Relaxed crystal structures

Ba2TaO5 (Pnma), relaxed in r2SCAN:
{"group": "Pnma", "cell": {"a": 7.632, "b": 5.863, "c": 11.457}, "sites": [["Ba", "4c", 0.0205, 0.25, 0.2165], ["Ba", "4c", 0.3346, 0.25, 0.9158], ["Ta", "4c", 0.3034, 0.25, 0.5623], ["O", "4a", 0, 0, 0], ["O", "4c", 0.2248, 0.25, 0.402], ["O", "4c", 0.4955, 0.25, 0.6763], ["O", "8d", 0.1685, 0.0059, 0.6171]]}

BaMnTeO6 (P312), relaxed in r2SCAN:
{"group": "P312", "cell": {"a": 5.108, "c": 5.825}, "sites": [["Ba", "1a", 0, 0, 0], ["Mn", "1d", "1/3", "2/3", 0.5], ["Te", "1f", "2/3", "1/3", 0.5], ["O", "6l", 0.0037, 0.3867, 0.6852]]}
